Relaxed structures from a DFT study of interstitial H near the interface of amorphous Al2O3 on amorphous In3GaZn2O8

They can include metastable forms and reference structures, such as a clean host or a free molecule. Learned potentials proposed many of the starting structures, and made any amorphous part.

A periodic cell (Al52Ga10HIn30O158Zn20, charge -1), relaxed in HSE06:
271
Lattice="11 0 0 0 11 0 0 0 26.1985" pbc="T T T"
O 0.299 10.064 0.207
In 8.292 3.512 0.33
O 7.52 9.466 0.265
Zn 3.557 0.337 0.743
In 2.574 3.755 0.682
O 5.553 7.165 0.694
Zn 6.886 0.218 0.813
O 9.227 5.162 1.063
Ga 5.743 5.272 1.067
In 3.463 7.458 1.077
O 1.302 7.721 1.143
In 9.372 9.1 1.081
O 5.969 3.184 1.156
O 3.865 5.216 1.434
In 0.07 6.034 1.391
Zn 0.056 2.383 1.586
O 9.182 2.252 1.693
O 3.26 9.675 1.738
O 3.293 2.015 1.921
Zn 1.322 9.703 1.941
O 1.052 3.926 2.282
O 9.439 7.496 2.411
O 5.848 0.111 2.458
O 0.861 0.775 2.575
O 8.853 10.495 2.595
Zn 8.454 5.711 2.745
In 5.344 2.117 2.784
O 6.512 5.636 2.798
O 3.898 7.274 3.141
Zn 4.14 5.18 3.428
Ga 10.328 0.076 3.509
Ga 2.34 1.523 3.474
Zn 8.872 2.701 3.517
O 0.562 6.485 3.597
O 0.249 9.428 3.64
In 4.264 9.438 3.562
O 7.158 1.957 3.949
O 9.438 4.477 4.036
Ga 10.202 7.724 4.107
O 4.721 3.498 4.2
O 6.13 8.925 4.217
In 7.261 10.689 4.16
O 3.517 0.332 4.294
In 0.648 4.42 4.301
Zn 2.307 7.093 4.278
O 10.031 1.472 4.612
In 6.436 6.899 4.595
O 2.667 5.262 4.833
O 1.775 2.563 4.888
O 8.544 7.13 5.007
O 2.94 8.684 5.228
Zn 1.187 9.476 5.386
In 6.321 2.879 5.618
O 8.827 10.161 5.601
O 6.867 4.986 5.695
O 10.843 8.083 5.889
Zn 4.337 0.495 6.039
O 6.36 0.487 5.995
In 8.97 4.964 6.065
In 3.134 3.857 6.194
O 0.118 4.846 6.281
O 5.168 6.924 6.271
In 9.161 1.039 6.485
Zn 1.172 1.581 6.528
O 4.532 2.376 6.615
O 8.12 2.935 6.757
In 8.891 8.393 6.833
O 1.168 10.646 6.873
Zn 0.384 6.562 7.059
In 3.891 8.247 7.108
Zn 5.862 5.458 7.318
O 10.606 2.027 7.491
O 9.357 6.403 7.642
O 4.329 10.274 7.592
O 2.136 2.818 7.745
O 1.788 7.752 7.861
O 7.184 8.729 7.958
In 6.453 10.748 7.996
O 4.178 4.696 8.081
Ga 0.94 9.458 8.225
O 8.374 0.543 8.4
In 4.012 2.524 8.698
O 10.192 9.135 8.791
O 5.967 1.704 8.93
In 7.788 2.764 8.853
O 6.832 4.809 8.922
In 0.379 2.996 9.106
O 4.379 8.014 9.204
Zn 8.644 5.582 9.254
O 9.447 3.828 9.706
Zn 2.273 7.505 9.81
O 1.842 9.629 9.834
In 3.979 10.077 9.847
In 6.559 8.133 9.851
O 3.301 1.03 9.957
In 4.81 5.201 10.043
In 9.284 0.086 10.19
O 6.089 10.159 10.159
O 10.908 1.288 10.32
Ga 10.146 8.059 10.345
O 1.809 3.772 10.383
O 8.5 7.199 10.397
O 0.519 6.914 10.626
Zn 1.56 0.432 10.659
O 4.603 3.252 10.71
Zn 5.959 1.629 10.925
O 7.981 1.673 10.883
O 3.202 6.319 11.043
O 5.994 6.513 11.115
O 9.842 9.518 11.522
Ga 2.972 2.83 11.572
In 1.407 5.341 11.841
In 9.206 2.978 11.884
O 3.731 9.525 12.01
Zn 7.849 6.436 12.149
O 2.114 1.355 12.296
In 4.483 7.474 12.289
O 10.847 3.997 12.413
O 7.925 4.561 12.562
O 5.361 1.21 12.69
O 6.23 8.531 12.723
O 2.902 4.154 12.841
Zn 5.511 10.319 12.825
O 10.044 1.408 13.29
Ga 9.922 8.983 13.314
O 8.696 7.6 13.499
Ga 0.863 1.451 13.601
O 0.627 8.395 13.737
In 2.475 9.438 13.662
O 0.876 5.693 13.984
O 3.423 7.52 14.008
Al 10.963 4.231 14.139
Ga 5.904 2.055 14.202
O 5.677 3.896 14.227
Al 7.524 4.234 14.25
O 7.717 2.431 14.394
Zn 3.839 4.473 14.397
In 7.125 8.5 14.609
O 1.381 10.966 14.557
O 0.945 2.898 14.727
O 6.312 10.425 14.698
O 9.432 9.945 14.833
O 9.424 4.521 14.946
Al 0.742 7.098 14.948
In 9.153 1.113 15.191
O 7.274 5.718 15.321
O 3.084 9.384 15.716
O 5.233 1.573 15.912
O 4.061 5.775 15.926
Al 8.973 5.956 15.923
O 10.199 7.258 15.855
Al 3.65 7.634 15.864
O 5.623 7.685 15.96
O 1.927 6.887 16.2
Al 6.151 0.079 16.302
O 3.019 3.545 16.253
Al 9.771 8.971 16.321
Al 1.849 10.534 16.271
Al 5.784 5.838 16.393
Al 1.224 2.665 16.499
O 8.079 8.477 16.622
O 7.826 0.482 16.71
O 10.397 2.089 16.662
Al 2.373 5.204 16.703
O 2.045 1.159 16.876
Al 4.538 2.875 16.946
O 0.311 9.725 16.929
O 0.659 4.345 17.012
O 5.769 4.154 17.194
Al 9.774 3.558 17.439
O 8.888 5.133 17.482
Al 6.543 8.242 17.497
O 5.548 9.872 17.465
O 8.088 2.85 17.873
O 6.636 6.377 17.94
O 3.863 7.77 17.872
Al 7.288 4.412 18.112
O 2.629 10.277 18.202
Al 7.982 1.138 18.362
Al 4.109 9.411 18.387
O 4.14 2.115 18.452
O 2.545 5.331 18.451
Al 2.514 1.159 18.714
Al 0.855 9.653 18.679
O 1.427 2.627 18.791
H 8.073 10.309 18.815
Al 2.721 6.984 18.963
O 6.376 0.826 19.1
Al 1.1 4.414 19.092
O 10.241 3.565 19.203
O 1.355 8.034 19.165
O 6.715 8.459 19.264
O 10.203 9.131 19.277
O 0.848 0.272 19.516
O 9.374 1.042 19.488
O 0.045 5.805 19.47
Al 10.918 1.915 19.579
Al 7.194 6.767 19.686
O 7.508 4.785 19.859
Al 10.667 7.492 19.912
Al 6.535 10.168 19.922
Al 5.016 1.664 19.965
Al 9.436 5.087 19.978
O 8.915 6.85 20.015
Al 9.298 10.368 20.146
O 4.596 9.432 20.173
O 3.35 0.949 20.391
O 3.436 6.818 20.557
O 1.842 4.346 20.906
O 5.906 6.414 20.874
O 5.843 2.956 20.971
O 7.852 10.155 21.118
O 0.474 1.928 21.29
Al 4.837 7.828 21.331
Al 0.896 0.188 21.421
O 5.578 0.478 21.374
Al 6.082 4.711 21.371
O 2.088 9.882 21.544
Al 3.832 10.569 21.452
O 0.134 7.479 21.622
O 10.332 10.427 21.65
O 9.796 4.656 21.657
Al 2.914 5.556 21.663
Al 1.377 3.134 22.099
Al 6.425 1.8 22.269
O 4.315 4.638 22.276
O 6.058 8.619 22.335
Al 1.676 8.191 22.393
Al 0.072 5.8 22.531
O 3.547 8.244 22.601
O 8.096 2.284 22.745
Al 7.448 9.517 22.676
O 1.832 6.328 22.81
O 7.141 4.879 22.863
O 2.739 2.424 23.032
Al 8.78 4.1 23.009
O 0.627 4.077 23.335
Al 10.38 9.99 23.346
O 3.966 10.929 23.278
O 0.951 0.417 23.408
O 8.925 8.899 23.454
Al 4.093 3.434 23.559
O 6.999 0.029 23.651
O 5.545 2.426 23.704
Al 2.595 0.836 23.841
O 9.79 5.961 23.751
O 0.688 8.833 23.851
Al 8.337 1.274 24.215
O 4.935 6.418 24.23
Al 4.096 7.907 24.217
Al 6.503 5.78 24.276
Al 9.188 7.413 24.421
Al 5.353 10.771 24.369
O 9.764 0.279 24.526
O 9.328 3.489 24.627
O 7.503 7.13 24.883
O 5.254 9.111 24.95
Al 0.062 3.829 24.957
Al 0.467 0.574 25.303
O 3.974 3.39 25.335
O 2.747 8.03 25.345
O 2.296 0.57 25.515
Al 5.654 2.585 25.61
O 6.58 4.616 25.612
Al 0.959 8.417 25.611
O 7.424 1.773 25.657
O 5.147 0.768 25.834
O 0.405 2.288 25.826
O 10.209 7.774 25.81
Al 6.476 8.207 25.859
O 0.998 4.909 25.998

A periodic cell (Al104Ga20HIn60O316Zn40, charge +1), relaxed in HSE06:
541
Lattice="11 11 0 -11 11 0 0 0 26.1985" pbc="T T T"
O -3.454 9.475 0.244
O 7.541 9.467 0.238
O 0.335 10.069 0.201
O 0.334 21.051 0.193
In -2.763 3.527 0.41
In -2.762 14.526 0.405
O -5.474 7.186 0.599
O 5.521 7.182 0.591
In 2.584 3.746 0.665
In 2.587 14.752 0.661
Zn -4.061 11.236 0.8
Zn 6.934 11.23 0.797
Zn -7.385 11.335 0.777
Zn 3.593 11.341 0.763
O -1.75 5.168 1.025
Ga -5.258 5.306 1.045
O -1.754 16.17 1.016
Ga -5.261 16.305 1.042
In 3.458 7.468 1.091
O 1.308 7.717 1.13
In -1.613 9.093 1.084
O -4.995 14.197 1.135
O 5.992 14.198 1.134
In 3.462 18.465 1.099
O 1.31 18.702 1.131
In -1.619 20.079 1.079
O 3.872 5.22 1.415
In 0.107 6.009 1.424
O 3.871 16.224 1.416
In 0.108 16.997 1.424
Zn 0.057 2.411 1.62
Zn 0.058 13.403 1.619
O -1.815 2.254 1.71
O -7.728 9.667 1.747
O 3.27 9.675 1.74
O -1.815 13.257 1.71
Zn -9.666 9.708 1.948
O -7.691 13.029 1.921
O 3.299 13.032 1.916
Zn 1.333 9.715 1.953
O 1.056 3.965 2.275
O 1.049 14.974 2.267
O -1.528 7.486 2.401
O -5.133 11.135 2.423
O 5.866 11.127 2.423
O -1.529 18.48 2.401
O -2.133 10.497 2.585
O 8.865 10.489 2.575
O -10.129 11.784 2.568
O 0.868 11.791 2.58
O -4.464 5.675 2.746
Zn -2.524 5.724 2.728
O -4.465 16.675 2.743
Zn -2.526 16.721 2.724
In -5.631 13.131 2.774
In 5.365 13.123 2.769
O 3.911 7.264 3.143
O -7.088 7.259 3.152
Zn 4.128 5.17 3.42
Zn 4.132 16.168 3.424
Zn -2.119 2.7 3.547
Ga -0.666 11.079 3.517
Ga 10.333 11.076 3.501
Ga -8.645 12.526 3.477
Ga 2.356 12.532 3.482
Zn -2.117 13.7 3.546
O 0.578 6.492 3.607
In -6.744 9.429 3.588
O 0.259 9.434 3.639
In 4.261 9.434 3.578
O 0.576 17.49 3.611
O 0.257 20.43 3.635
O -1.554 4.486 4.024
O -3.832 12.955 3.957
O 7.165 12.952 3.953
O -1.554 15.487 4.021
Ga -0.789 7.726 4.112
Ga -0.791 18.724 4.112
O -4.862 8.928 4.19
O 6.138 8.926 4.187
In -3.74 10.696 4.157
In 7.259 10.694 4.155
O -6.257 14.505 4.18
O 4.742 14.5 4.173
In 0.655 4.425 4.314
Zn 2.322 7.091 4.3
O -7.475 11.331 4.293
O 3.53 11.337 4.288
In 0.654 15.424 4.314
Zn 2.319 18.088 4.303
O -0.961 1.462 4.616
In -4.563 6.902 4.585
In 6.435 6.9 4.582
O -0.959 12.472 4.627
O 2.674 5.257 4.835
O 2.672 16.254 4.837
O 1.775 2.567 4.884
O 1.773 13.571 4.891
O -2.454 7.136 4.994
O -2.456 18.132 4.995
O -8.063 8.686 5.238
O 2.946 8.688 5.233
Zn 1.189 9.479 5.394
Zn 1.181 20.479 5.394
O -2.178 10.167 5.598
O 8.814 10.161 5.597
In -4.685 13.881 5.622
In 6.308 13.88 5.615
O -4.14 4.993 5.68
O -4.138 15.992 5.679
O -0.16 8.091 5.893
O -0.166 19.09 5.895
Zn -6.665 11.499 6.046
O -4.645 11.487 6.001
Zn 4.33 11.501 6.047
O 6.348 11.487 5.997
In -2.036 4.971 6.058
In -2.037 15.974 6.056
In 3.118 3.87 6.22
In 3.109 14.881 6.236
O 0.112 4.854 6.285
O -5.832 6.936 6.265
O 5.175 6.939 6.267
O 0.11 15.848 6.287
Zn 1.16 1.581 6.523
In -1.852 12.04 6.495
In 9.149 12.037 6.486
Zn 1.159 12.588 6.533
O -6.477 13.384 6.61
O 4.512 13.388 6.61
O -2.893 2.939 6.751
In -2.118 8.399 6.833
O -2.885 13.944 6.761
In -2.125 19.396 6.832
O -9.848 10.646 6.881
O 1.171 10.652 6.877
Zn 0.373 6.57 7.068
In -7.115 8.243 7.123
In 3.891 8.246 7.123
Zn 0.37 17.566 7.068
Zn -5.144 5.465 7.31
Zn -5.141 16.465 7.309
O -0.408 2.036 7.482
O -0.405 13.012 7.514
O -1.657 6.409 7.64
O -6.678 10.275 7.604
O 4.322 10.277 7.605
O -1.657 17.408 7.643
O 2.126 2.809 7.75
O 2.118 13.823 7.768
O 1.784 7.758 7.868
O 1.775 18.749 7.874
O -3.821 8.739 7.968
O 7.182 8.734 7.98
In 6.444 10.748 8.004
In -4.558 10.751 8.009
O 4.168 4.702 8.072
O 4.165 15.705 8.08
Ga 0.931 9.464 8.228
Ga 0.924 20.456 8.231
O 8.362 11.548 8.404
O -2.642 11.555 8.417
In -6.996 13.519 8.697
In 4.005 13.52 8.7
O -0.819 9.137 8.791
In 7.775 13.765 8.848
O -0.823 20.134 8.81
O -4.186 4.817 8.922
O -5.044 12.704 8.938
O 5.953 12.704 8.933
In -3.223 13.772 8.86
O -4.183 15.814 8.921
In 0.359 2.99 9.103
In 0.358 13.997 9.12
O -6.631 8.002 9.213
O 4.379 8.009 9.219
Zn -2.371 5.585 9.25
Zn -2.373 16.587 9.251
O -1.574 3.828 9.713
O -1.571 14.837 9.739
Zn 2.249 7.509 9.819
In -4.457 8.121 9.85
O -9.171 9.629 9.838
O 1.828 9.637 9.841
In -7.041 10.077 9.847
In 3.963 10.084 9.85
Zn 2.25 18.498 9.825
In 6.548 8.13 9.87
In 4.785 5.213 10.034
O -7.713 12.039 9.974
O 3.281 12.042 9.975
In 4.796 16.212 10.042
O -4.933 10.143 10.195
O 6.072 10.157 10.188
In -1.739 11.096 10.205
In 9.263 11.077 10.197
O -0.118 1.286 10.331
Ga -0.875 8.059 10.341
O 1.78 3.766 10.382
O -2.518 7.192 10.409
O -0.124 12.309 10.372
O 1.758 14.768 10.425
O -2.516 18.182 10.426
Ga -0.871 19.049 10.354
O 0.498 6.918 10.636
Zn -9.463 11.429 10.657
Zn 1.534 11.436 10.667
O -6.415 14.264 10.71
O 4.583 14.262 10.711
O 0.503 17.915 10.664
Zn -5.059 12.671 10.933
O -3.038 12.693 10.915
Zn 5.944 12.652 10.93
O 7.962 12.672 10.892
O 3.181 6.318 11.046
O -5.022 6.513 11.139
O 5.984 6.493 11.14
O 3.18 17.309 11.06
O -1.178 9.52 11.525
O -1.19 20.5 11.542
Ga -8.051 13.816 11.557
Ga 2.956 13.821 11.573
In 1.379 5.333 11.837
In -1.806 2.977 11.876
In -1.785 13.981 11.905
In 1.382 16.334 11.877
O -7.298 9.511 12.009
O 3.724 9.521 12.014
Zn -3.168 6.423 12.164
Zn -3.166 17.414 12.171
In -6.549 7.466 12.302
In 4.465 7.469 12.286
O -8.905 12.342 12.301
O 2.101 12.347 12.312
O -0.176 3.993 12.432
O -0.203 15.043 12.512
O -3.062 4.555 12.625
O 6.223 8.528 12.723
Zn -5.484 10.31 12.736
O -5.669 12.19 12.679
O 5.352 12.212 12.695
O -3.05 15.559 12.696
O 2.859 4.138 12.832
O -4.811 8.526 12.765
Zn 5.522 10.323 12.769
O 2.883 15.138 12.858
O -0.979 1.411 13.31
Ga -1.09 8.975 13.308
O -0.961 12.447 13.349
Ga -1.094 19.949 13.317
O -2.328 7.605 13.515
Ga 0.839 1.456 13.593
Ga 0.864 12.452 13.624
O -2.311 18.551 13.562
O 0.611 8.394 13.748
In 2.463 9.436 13.657
In -8.545 9.454 13.662
O 0.609 19.392 13.781
O 0.856 5.683 14.001
O 3.403 7.517 14.008
O 3.382 18.531 14.027
O 0.9 16.679 14.055
Al -0.057 4.223 14.155
Ga -5.118 12.932 14.233
Ga 5.909 13.025 14.214
O -5.423 14.793 14.246
Al -0.007 15.216 14.236
Al -3.485 4.211 14.3
O 5.678 14.869 14.267
Al -3.666 15.162 14.278
Zn 3.762 4.423 14.404
Zn 3.855 15.464 14.381
O -3.323 13.411 14.493
O 7.711 13.412 14.465
In 7.114 8.527 14.596
In -3.88 8.551 14.611
O -9.648 10.973 14.567
O 1.363 10.952 14.566
O 0.935 2.894 14.739
O -4.639 10.515 14.686
O 6.355 10.463 14.685
O -1.579 9.949 14.83
O 9.404 9.929 14.829
O 0.996 13.882 14.773
Al 0.727 7.093 14.951
Al 0.762 18.099 14.986
O -1.561 4.487 15.051
In -1.841 12.095 15.232
In 9.148 12.086 15.211
O -1.395 15.424 15.329
O -3.725 5.697 15.37
O -3.718 16.591 15.407
O -7.946 9.392 15.738
O 3.066 9.364 15.729
Al 3.623 7.615 15.85
O 4.032 5.757 15.914
O -0.814 7.262 15.866
Al -7.359 7.649 15.864
O 5.632 7.649 15.945
O 5.273 12.568 15.947
O 4.057 16.779 15.914
O -0.779 18.245 15.919
Al -2.034 5.965 15.957
O -5.383 7.694 15.959
O -5.768 12.556 15.972
Al -2.042 16.975 15.985
O 1.904 6.874 16.214
O 2.996 3.528 16.289
Al -1.238 8.973 16.307
Al -9.184 10.543 16.267
Al 1.832 10.516 16.264
Al -4.835 11.072 16.327
Al 6.162 11.059 16.307
O 3.045 14.53 16.319
O 1.927 17.886 16.265
Al -1.241 19.967 16.304
Al 5.739 5.841 16.416
Al -5.226 5.867 16.405
Al 1.206 2.65 16.499
Al 1.279 13.633 16.533
O 8.082 8.432 16.62
O -2.933 8.511 16.627
O -0.621 2.077 16.685
Al 2.356 5.196 16.715
O -0.558 13.054 16.722
Al 2.437 16.204 16.717
O -3.155 11.434 16.802
O 7.846 11.396 16.8
O 0.292 9.723 16.934
O 2.105 12.127 16.879
O -8.966 12.156 16.902
O 0.275 20.737 16.94
O 0.641 4.322 17.046
Al -6.478 13.867 16.971
Al 4.574 13.864 16.972
O 0.718 15.336 17.085
Al -1.206 14.638 17.244
O -5.283 15.176 17.246
O 5.738 15.198 17.24
Al -1.227 3.594 17.395
O 5.505 9.83 17.391
O -5.501 9.859 17.41
O -2.112 5.177 17.543
Al -4.466 8.287 17.501
Al 6.535 8.265 17.488
O -2.076 16.242 17.625
O -2.921 13.943 17.779
O 8.036 13.903 17.828
O 3.849 7.74 17.866
O -7.157 7.779 17.878
O -4.38 6.429 17.971
O -4.387 17.399 17.975
Al -3.733 4.477 18.121
Al -3.741 15.485 18.101
O -8.424 10.279 18.233
O 2.595 10.25 18.228
Al -6.922 9.434 18.344
Al 4.088 9.394 18.338
Al 7.912 12.249 18.344
Al -3.081 12.292 18.336
H -0.187 16.965 18.268
O 2.53 5.317 18.464
O 4.225 13.034 18.466
O -6.821 13.054 18.473
O 2.559 16.335 18.484
Al 0.828 9.632 18.672
Al 2.574 12.111 18.709
Al -8.475 12.162 18.73
Al 0.824 20.666 18.672
O 1.417 2.601 18.835
O 1.472 13.558 18.791
Al 2.693 6.976 18.961
Al 2.692 18.012 18.956
Al 1.083 4.397 19.096
O -4.535 11.675 19.15
O -0.738 14.561 19.139
Al 1.162 15.311 19.054
O -0.809 3.526 19.19
O 1.314 8.017 19.17
O 6.82 8.552 19.243
O 6.47 11.619 19.161
O 0.012 16.855 19.212
O 1.275 19.026 19.157
O -4.2 8.57 19.253
O -0.859 9.125 19.273
O -0.882 20.162 19.285
O -1.68 11.941 19.359
O 9.318 11.942 19.379
O 0.022 5.786 19.454
O 0.772 11.226 19.541
Al -0.113 12.874 19.484
Al -0.121 1.893 19.561
O -10.234 11.238 19.574
Al -3.809 6.84 19.7
Al -3.808 17.833 19.698
O -3.52 4.779 19.875
Al -0.358 7.471 19.914
O -3.52 15.752 19.866
Al -1.658 16.013 19.908
Al -0.402 18.564 19.948
Al -1.583 5.075 19.956
O -2.098 6.842 20.036
Al -5.941 12.589 19.976
Al 5.08 12.564 19.98
O -2.072 17.814 20.013
O -6.49 9.407 20.135
O 4.522 9.383 20.131
Al -1.532 10.402 20.247
Al -4.641 10.04 20.276
Al 6.364 10.018 20.286
Al 9.463 10.432 20.281
O -7.677 11.923 20.418
O 3.345 11.9 20.402
O 3.419 6.805 20.558
O 3.385 17.845 20.563
O 1.808 4.351 20.92
O -5.105 6.426 20.867
O 5.916 6.416 20.871
O 1.733 15.41 20.886
O -3.047 10.261 21.044
O -5.11 13.877 20.978
O 5.902 13.865 20.976
O 7.955 10.247 21.067
O 0.436 12.944 21.23
O 0.423 1.926 21.299
Al -6.191 7.815 21.296
Al 4.809 7.798 21.299
Al -4.909 15.667 21.346
Al 6.118 15.669 21.318
Al 0.935 11.227 21.449
O -5.449 11.412 21.368
O 5.558 11.395 21.381
O -8.937 9.839 21.544
O 2.049 9.854 21.535
Al -7.222 10.525 21.478
Al 3.772 10.498 21.479
Al -10.053 11.214 21.476
O -1.181 4.665 21.632
O 0.122 7.465 21.628
O -1.16 15.686 21.573
Al 2.914 16.546 21.646
O 0.166 18.395 21.589
Al 2.914 5.533 21.659
O 10.403 10.421 21.744
O -0.613 10.453 21.727
O -4.854 8.838 21.949
O 6.156 8.816 21.948
Al 1.344 3.132 22.103
Al 1.33 14.136 22.074
O 4.329 4.601 22.223
O 4.315 15.598 22.184
Al -4.502 12.714 22.308
Al 6.495 12.707 22.315
Al 1.667 8.195 22.387
Al 1.702 19.176 22.399
Al 0.082 5.79 22.523
Al 0.102 16.767 22.535
O -7.393 8.293 22.593
O 3.601 8.322 22.573
Al -3.47 9.623 22.633
Al 7.523 9.616 22.654
O -2.843 13.341 22.682
O 8.151 13.326 22.701
O -3.849 4.883 22.832
O 1.857 6.348 22.809
O -3.836 15.89 22.826
O 1.867 17.323 22.832
Al -2.198 4.145 22.987
O -8.273 13.438 23.025
O 2.725 13.47 22.994
Al -2.179 15.165 22.967
O 0.612 4.085 23.345
O -7.039 10.945 23.284
O 3.953 10.958 23.279
O 0.582 15.068 23.325
Al -0.59 10.024 23.416
O -9.997 11.414 23.439
O 0.996 11.467 23.404
Al -0.577 21.017 23.44
O -2.06 8.931 23.45
O -4.006 11.118 23.537
Al -6.885 14.414 23.525
Al 4.119 14.433 23.511
O -2.055 19.924 23.457
O 6.987 11.109 23.553
O -1.236 5.916 23.748
O -5.437 13.411 23.685
O 5.556 13.414 23.684
O -1.25 16.91 23.713
O 0.703 19.797 23.842
O 0.711 8.848 23.854
Al -8.37 11.876 23.888
Al 2.623 11.902 23.861
O -6.039 6.438 24.075
O 4.971 6.47 24.05
Al -4.486 5.782 24.24
Al -6.889 7.912 24.222
Al 4.098 7.93 24.204
Al -4.491 16.783 24.233
Al -5.608 10.818 24.332
Al 5.377 10.826 24.335
Al -2.447 12.567 24.252
Al 8.552 12.56 24.269
Al -1.802 7.412 24.401
Al -1.804 18.401 24.401
O -1.187 11.347 24.546
O -1.671 3.38 24.607
O 9.813 11.342 24.562
O -1.672 14.387 24.594
O -3.493 7.143 24.829
O -5.65 9.115 24.805
O 5.341 9.122 24.802
O -3.493 18.138 24.828
Al 0.064 3.836 24.979
Al 0.062 14.819 24.975
O 2.774 8.056 25.339
Al 0.514 11.594 25.346
O -7.009 14.389 25.306
O 3.985 14.396 25.294
O 2.779 19.053 25.345
Al 0.518 0.594 25.365
O 2.33 11.62 25.532
O -4.421 4.644 25.591
Al 0.974 8.421 25.615
O -8.665 11.612 25.56
O -3.55 12.807 25.633
O 7.443 12.804 25.642
Al -5.328 13.587 25.586
Al 5.664 13.587 25.587
O -4.433 15.642 25.581
Al 0.977 19.4 25.615
O -0.785 7.798 25.776
Al -4.492 8.232 25.819
Al 6.498 8.229 25.809
O -5.822 11.767 25.82
O 5.168 11.772 25.823
O -0.784 18.776 25.776
O 0.433 2.312 25.855
O 0.424 13.306 25.854
O 1.014 4.925 25.987
O 1.011 15.919 25.969
